Relaxed structures: Hf2Pt3Pd3

One point defect at a time was put into Hf2Pt3Pd3: Pt-on-Pd antisite; Hf vacancy (site 1 of 2). The perfect cell has 32 atoms. Its lattice was held, and the atoms relaxed.

Hf2Pt3Pd3 (P63/mmc), relaxed in r2SCAN (VASP):
{"group": "P6_3/mmc", "cell": {"a": 5.637, "c": 9.238}, "sites": [["Hf", "2a", 0, 0, 0], ["Hf", "2c", "1/3", "2/3", 0.25], ["Pd", "6g", 0, 0.5, 0], ["Pt", "6h", 0.1693, 0.3387, 0.75]]}

Hf2Pt3Pd3 (P63/mmc), relaxed in PBEsol (VASP):
{"group": "P6_3/mmc", "cell": {"a": 5.602, "c": 9.171}, "sites": [["Hf", "2a", 0, 0, 0], ["Hf", "2c", "1/3", "2/3", 0.25], ["Pd", "6g", 0, 0.5, 0], ["Pt", "6h", 0.1696, 0.3392, 0.75]]}

A neutral Pt-on-Pd antisite in Hf2Pt3Pd3 (P63/mmc), 32-atom cell, relaxed in r2SCAN (VASP):
{"group": "C2/m", "cell": {"a": 9.763, "b": 5.637, "c": 18.475, "beta": 90.0}, "sites": [["Hf", "2a", 0, 0, 0], ["Hf", "2c", 0, 0, 0.5], ["Hf", "4i", 0.0009, 0, 0.7498], ["Hf", "4i", 0.1652, 0.5, 0.1248], ["Hf", "4i", 0.1671, 0.5, 0.625], ["Pd", "2d", 0, 0.5, 0.5], ["Pd", "4e", 0.25, 0.25, 0], ["Pd", "4f", 0.25, 0.25, 0.5], ["Pd", "4i", 0.0008, 0.5, 0.7499], ["Pd", "8j", 0.2494, 0.2502, 0.2501], ["Pt", "2b", 0, 0.5, 0], ["Pt", "4i", 0.1676, 0, 0.1257], ["Pt", "4i", 0.1697, 0, 0.6249], ["Pt", "8j", 0.0844, 0.2541, 0.375], ["Pt", "8j", 0.0863, 0.2539, 0.8747]]}

A neutral Pt-on-Pd antisite in Hf2Pt3Pd3 (P63/mmc), 32-atom cell, relaxed in PBEsol (VASP):
{"group": "C2/m", "cell": {"a": 9.703, "b": 5.602, "c": 18.343, "beta": 90.0}, "sites": [["Hf", "2a", 0, 0, 0], ["Hf", "2c", 0, 0, 0.5], ["Hf", "4i", 0.0007, 0, 0.2502], ["Hf", "4i", 0.1656, 0.5, 0.875], ["Hf", "4i", 0.167, 0.5, 0.375], ["Pd", "2d", 0, 0.5, 0.5], ["Pd", "4e", 0.25, 0.25, 0], ["Pd", "4f", 0.25, 0.25, 0.5], ["Pd", "4i", 0.0007, 0.5, 0.2501], ["Pd", "8j", 0.2495, 0.2502, 0.7499], ["Pt", "2b", 0, 0.5, 0], ["Pt", "4i", 0.1681, 0, 0.8743], ["Pt", "4i", 0.1699, 0, 0.3751], ["Pt", "8j", 0.0846, 0.2545, 0.625], ["Pt", "8j", 0.0862, 0.2543, 0.1253]]}

A neutral Hf vacancy (site 1 of 2) in Hf2Pt3Pd3 (P63/mmc), 32-atom cell, relaxed in r2SCAN (VASP):
{"group": "P-3m1", "cell": {"a": 5.637, "c": 18.475}, "sites": [["Hf", "1b", 0, 0, 0.5], ["Hf", "2c", 0, 0, 0.2476], ["Hf", "2d", "1/3", "2/3", 0.1215], ["Hf", "2d", "1/3", "2/3", 0.6264], ["Pd", "3e", 0, 0.5, 0], ["Pd", "3f", 0, 0.5, 0.5], ["Pd", "6i", 0.0003, 0.5001, 0.7511], ["Pt", "6i", 0.167, 0.334, 0.8751], ["Pt", "6i", 0.1695, 0.3389, 0.3745]]}

A neutral Hf vacancy (site 1 of 2) in Hf2Pt3Pd3 (P63/mmc), 32-atom cell, relaxed in PBEsol (VASP):
{"group": "P-3m1", "cell": {"a": 5.602, "c": 18.343}, "sites": [["Hf", "1b", 0, 0, 0.5], ["Hf", "2c", 0, 0, 0.2473], ["Hf", "2d", "1/3", "2/3", 0.1215], ["Hf", "2d", "1/3", "2/3", 0.6264], ["Pd", "3e", 0, 0.5, 0], ["Pd", "3f", 0, 0.5, 0.5], ["Pd", "6i", 0.0003, 0.5001, 0.7512], ["Pt", "6i", 0.1676, 0.3352, 0.8755], ["Pt", "6i", 0.1697, 0.3395, 0.3745]]}
